Relaxed structures: Pm-3m LuMg(100) on Fm-3m Au(100)

8 cells of LuMg(100) on 13 of Au(100), with [01-1] along [015]; the film is strained by −0.1% and −0.1% in the plane and +0.2% along its normal. The learned potential PET-MAD placed the film on the substrate, for up to three pairs of terminations. DFT then relaxed up to 6 Å on each side of the interface, with the rest of the substrate held and the rest of the film rigid, and the same atoms of each slab alone.

The interface (78 Au, 32 Lu and 32 Mg atoms), relaxed in r2SCAN+rVV10:
142
Lattice="-8.722 -5.8147 0 5.8147 -8.722 0 0 0 40.32" pbc="T T F"
Au -1.451 -13.089 7.441
Au -4.358 -10.182 7.441
Au -1.451 -10.182 7.441
Au 1.456 -10.182 7.441
Au -7.266 -7.274 7.441
Au -4.358 -7.274 7.441
Au -1.451 -7.274 7.441
Au 1.456 -7.274 7.441
Au 4.364 -7.274 7.441
Au -4.358 -4.367 7.441
Au -1.451 -4.367 7.441
Au 1.456 -4.367 7.441
Au -1.451 -1.46 7.441
Au -2.906 -11.637 9.478
Au 0.001 -11.637 9.478
Au -5.814 -8.729 9.478
Au -2.906 -8.729 9.478
Au 0.001 -8.729 9.478
Au 2.908 -8.729 9.478
Au -5.814 -5.822 9.478
Au -2.906 -5.822 9.478
Au 0.001 -5.822 9.478
Au 2.908 -5.822 9.478
Au -2.906 -2.915 9.478
Au 0.001 -2.915 9.478
Au 0.001 -0.007 9.478
Au -1.447 -13.08 11.546
Au -4.354 -10.173 11.546
Au -1.447 -10.173 11.546
Au 1.46 -10.173 11.546
Au -7.262 -7.265 11.546
Au -4.354 -7.265 11.546
Au -1.447 -7.265 11.546
Au 1.46 -7.265 11.546
Au 4.368 -7.265 11.546
Au -4.354 -4.358 11.546
Au -1.447 -4.358 11.546
Au 1.46 -4.358 11.546
Au -1.447 -1.451 11.546
Au -0.03 -11.599 13.525
Au 2.825 -5.762 13.546
Au -2.88 -2.974 13.528
Au -2.89 -11.447 13.578
Au 0.006 -8.652 13.617
Au 2.873 -8.675 13.607
Au -5.795 -5.972 13.643
Au -8.687 -5.852 13.563
Au 0.001 -5.867 13.64
Au -2.882 -5.846 13.569
Au 0.125 -2.958 13.583
Au -2.856 -8.661 13.654
Au -5.756 -8.767 13.815
Au -1.45 -13.03 15.422
Au 4.399 -7.066 15.366
Au -1.474 -1.6 15.414
Au 1.363 -10.205 15.492
Au -4.348 -4.381 15.475
Au -0.504 -4.418 15.899
Au -1.202 -8.929 16.088
Au -4.095 -8.495 16.104
Au 2.696 -4.84 16.152
Au 1.289 -2.467 16.202
Au -2.378 -6.373 16.252
Au 0.657 -6.849 16.413
Au -5.68 -6.336 16.787
Au -3.278 -10.946 16.983
Au 2.803 -8.461 16.996
Au 0.014 -0.1 17.108
Au -0.311 -11.401 17.297
Au -2.602 -3.318 17.263
Au -5.573 -8.794 18.482
Au 2.724 -6.163 18.587
Au -0.967 -5.429 18.563
Au -0.328 -2.315 18.696
Au 1.825 -10.236 18.849
Au -1.718 -9.439 18.764
Au -4.673 -4.646 18.76
Au -2.366 -12.706 18.909
Lu -3.292 -7.114 18.88
Lu 0.499 -7.776 19.218
Lu 4.115 -8.59 19.532
Lu -6.847 -6.441 19.458
Lu -3.964 -10.667 19.942
Lu 1.18 -4.254 20.003
Lu -2.446 -3.52 20.094
Lu -0.287 -11.429 20.209
Mg -1.765 -9.006 21.609
Mg -1.065 -5.891 21.614
Mg -4.644 -5.175 21.648
Mg -2.524 -13.064 21.715
Mg 1.946 -9.815 21.699
Mg -5.313 -8.378 21.656
Mg 2.599 -6.553 21.674
Mg -0.233 -1.902 21.712
Lu -3.918 -10.723 23.535
Lu 1.167 -4.219 23.53
Lu -0.275 -11.465 23.592
Lu 4.082 -8.572 23.65
Lu 0.432 -7.832 23.645
Lu -6.822 -6.381 23.637
Lu -2.467 -3.496 23.56
Lu -3.19 -7.101 23.69
Mg -2.465 -12.925 25.481
Mg 1.896 -10.017 25.481
Mg -1.738 -9.291 25.481
Mg -5.372 -8.564 25.481
Mg 2.623 -6.383 25.481
Mg -1.011 -5.656 25.481
Mg -4.645 -4.93 25.481
Mg -0.284 -2.022 25.481
Lu -0.284 -11.471 27.339
Lu -3.918 -10.744 27.339
Lu 4.077 -8.564 27.339
Lu 0.443 -7.837 27.339
Lu -3.192 -7.11 27.339
Lu -6.826 -6.383 27.339
Lu 1.169 -4.203 27.339
Lu -2.465 -3.476 27.339
Mg -2.464 -12.928 29.156
Mg 1.897 -10.021 29.156
Mg -1.737 -9.294 29.156
Mg -5.371 -8.567 29.156
Mg 2.624 -6.386 29.156
Mg -1.01 -5.66 29.156
Mg -4.644 -4.933 29.156
Mg -0.283 -2.025 29.156
Lu -0.283 -11.473 31.007
Lu -3.917 -10.746 31.007
Lu 4.078 -8.566 31.007
Lu 0.444 -7.839 31.007
Lu -3.191 -7.112 31.007
Lu -6.825 -6.385 31.007
Lu 1.171 -4.205 31.007
Lu -2.464 -3.478 31.007
Mg -2.465 -12.93 32.91
Mg 1.896 -10.023 32.91
Mg -1.738 -9.296 32.91
Mg -5.372 -8.569 32.91
Mg 2.623 -6.389 32.91
Mg -1.011 -5.662 32.91
Mg -4.646 -4.935 32.91
Mg -0.285 -2.028 32.91

The strained slab of Pm-3m LuMg(100) alone (32 Lu and 32 Mg atoms), relaxed in r2SCAN+rVV10:
64
Lattice="-8.722 -5.8147 0 5.8147 -8.722 0 0 0 25.92" pbc="T T F"
Lu -0.271 -11.47 6.457
Lu -3.905 -10.743 6.456
Lu 4.09 -8.562 6.457
Lu 0.456 -7.835 6.456
Lu -3.178 -7.108 6.457
Lu -6.812 -6.381 6.457
Lu 1.183 -4.2 6.456
Lu -2.451 -3.474 6.456
Mg -2.452 -12.923 8.271
Mg 1.91 -10.016 8.271
Mg -1.725 -9.289 8.27
Mg -5.359 -8.562 8.27
Mg 2.636 -6.381 8.27
Mg -0.998 -5.654 8.27
Mg -4.631 -4.928 8.271
Mg -0.271 -2.021 8.271
Lu -0.271 -11.47 10.108
Lu -3.906 -10.743 10.109
Lu 4.09 -8.562 10.109
Lu 0.455 -7.835 10.108
Lu -3.178 -7.109 10.108
Lu -6.812 -6.382 10.108
Lu 1.183 -4.201 10.109
Lu -2.452 -3.475 10.109
Mg -2.452 -12.923 11.987
Mg 1.909 -10.016 11.987
Mg -1.725 -9.289 11.987
Mg -5.36 -8.562 11.987
Mg 2.636 -6.382 11.987
Mg -0.999 -5.655 11.987
Mg -4.633 -4.928 11.987
Mg -0.272 -2.021 11.987
Lu -0.272 -11.47 13.846
Lu -3.906 -10.743 13.846
Lu 4.089 -8.562 13.846
Lu 0.455 -7.835 13.846
Lu -3.179 -7.109 13.846
Lu -6.813 -6.382 13.846
Lu 1.182 -4.201 13.846
Lu -2.452 -3.474 13.846
Mg -2.451 -12.926 15.662
Mg 1.91 -10.019 15.662
Mg -1.724 -9.292 15.662
Mg -5.358 -8.565 15.662
Mg 2.637 -6.385 15.662
Mg -0.997 -5.658 15.662
Mg -4.632 -4.931 15.662
Mg -0.271 -2.024 15.662
Lu -0.271 -11.472 17.514
Lu -3.905 -10.745 17.514
Lu 4.09 -8.564 17.514
Lu 0.456 -7.837 17.514
Lu -3.178 -7.111 17.514
Lu -6.812 -6.384 17.514
Lu 1.183 -4.203 17.514
Lu -2.451 -3.476 17.514
Mg -2.453 -12.929 19.417
Mg 1.908 -10.022 19.417
Mg -1.726 -9.295 19.417
Mg -5.36 -8.568 19.417
Mg 2.635 -6.388 19.417
Mg -0.999 -5.661 19.417
Mg -4.633 -4.934 19.417
Mg -0.272 -2.026 19.417
